Relaxed surfaces of Ta2SiV3 (P63/mmc)

Miller indices refer to the conventional cell with roughly a = 5.0 Å, c = 8.2 Å. A slab's termination, or an adsorbate's site, needn't be the most stable one. Unless it was free, the lattice is the bulk crystal's, which may come from another functional.

A (10-13) slab (20 Si, 40 Ta and 60 V atoms), relaxed in r2SCAN:
120
Lattice="9.8296 0 0 2.4574 15.2565 0 0 0 26.5469" pbc="T T F"
Si 2.458 14.913 7.636
V 2.63 3.464 7.774
V 7.201 3.463 7.769
V 3.71 9.957 8.412
V 6.12 9.971 8.432
V 8.631 9.97 8.431
V 11.028 9.954 8.413
Ta 4.913 7.383 8.486
Ta 9.835 7.388 8.485
V 8.618 1.663 8.75
V 3.595 1.906 8.667
V 6.234 1.907 8.668
Si 2.451 5.789 8.657
Si 7.379 5.788 8.651
V 1.213 1.661 8.751
Ta 2.457 12.558 8.788
Ta 7.373 12.638 8.784
Ta 4.833 14.317 8.809
Ta 9.911 14.319 8.808
Ta 9.828 4.333 9.03
Ta 4.916 4.392 9.011
V 2.46 8.253 9.542
V 7.371 8.257 9.528
Si 4.913 11.683 9.828
Si 9.831 11.689 9.828
V 7.372 15.255 9.751
V 2.457 15.179 10.091
Ta 2.425 3.76 10.605
Ta 7.404 3.761 10.602
V 1.181 6.415 10.762
V 3.715 6.406 10.772
V 6.119 6.41 10.766
V 8.645 6.418 10.757
Si 4.915 2.288 10.874
Si 9.83 2.278 10.919
Ta 4.918 9.054 10.916
Ta 9.828 9.065 10.916
Ta 2.458 10.776 11.035
Ta 7.371 10.821 10.987
V 6.167 13.474 11.111
V 8.577 13.477 11.111
Ta 2.473 0.82 11.242
Ta 7.356 0.822 11.241
V 3.654 13.396 11.185
V 11.09 13.399 11.186
V 4.916 4.642 11.869
V 9.826 4.603 11.884
Si 2.455 8.137 12.115
Si 7.375 8.15 12.105
V 4.917 11.615 12.371
V 9.826 11.616 12.373
Ta 4.914 0.232 12.844
Ta 9.83 0.163 12.932
V 3.653 2.838 13.046
V 6.178 2.838 13.046
V 1.256 2.787 13.091
V 8.572 2.787 13.091
Ta 2.447 5.475 13.225
Ta 7.382 5.484 13.228
Ta 4.925 7.226 13.322
Ta 9.82 7.218 13.319
Si 4.915 13.979 13.273
Si 9.83 13.979 13.273
V 3.719 9.863 13.5
V 6.117 9.914 13.455
V 8.629 9.914 13.456
V 11.024 9.863 13.501
Ta 7.372 12.538 13.615
Ta 2.458 12.469 13.703
V 2.455 1.087 14.176
V 7.375 1.086 14.174
Si 4.917 4.564 14.431
Si 9.827 4.551 14.442
V 2.457 8.06 14.678
V 7.375 8.098 14.663
Ta 4.9 11.881 15.305
Ta 9.846 11.879 15.306
V 3.663 14.484 15.436
V 11.082 14.481 15.435
V 6.175 14.561 15.361
V 8.569 14.559 15.361
Ta 4.914 1.925 15.512
Ta 9.831 1.881 15.56
Ta 2.455 3.647 15.631
Ta 7.374 3.636 15.631
Si 7.372 10.424 15.627
Si 2.457 10.414 15.673
V 1.253 6.291 15.781
V 3.658 6.295 15.775
V 6.191 6.286 15.784
V 8.557 6.283 15.79
Ta 4.947 8.941 15.942
Ta 9.798 8.941 15.945
V 7.373 12.779 16.456
Si 2.459 1.018 16.719
Si 7.371 1.012 16.719
V 2.458 12.703 16.796
V 4.912 4.448 17.005
V 9.83 4.444 17.019
Ta 2.456 8.31 17.536
Ta 7.374 8.368 17.517
Ta 4.997 13.641 17.738
Ta 9.748 13.639 17.739
Ta 4.915 0.144 17.759
Ta 9.828 0.063 17.763
V 6.16 11.04 17.796
V 8.584 11.038 17.797
Si 4.921 6.912 17.89
Si 9.823 6.913 17.896
V 3.778 10.795 17.88
V 10.968 10.795 17.879
V 1.252 2.73 18.115
V 3.662 2.745 18.135
V 6.173 2.747 18.134
V 8.571 2.731 18.116
Ta 2.46 5.319 18.061
Ta 7.367 5.314 18.062
V 4.742 9.238 18.772
V 10.001 9.239 18.778
Si 7.372 13.044 18.911
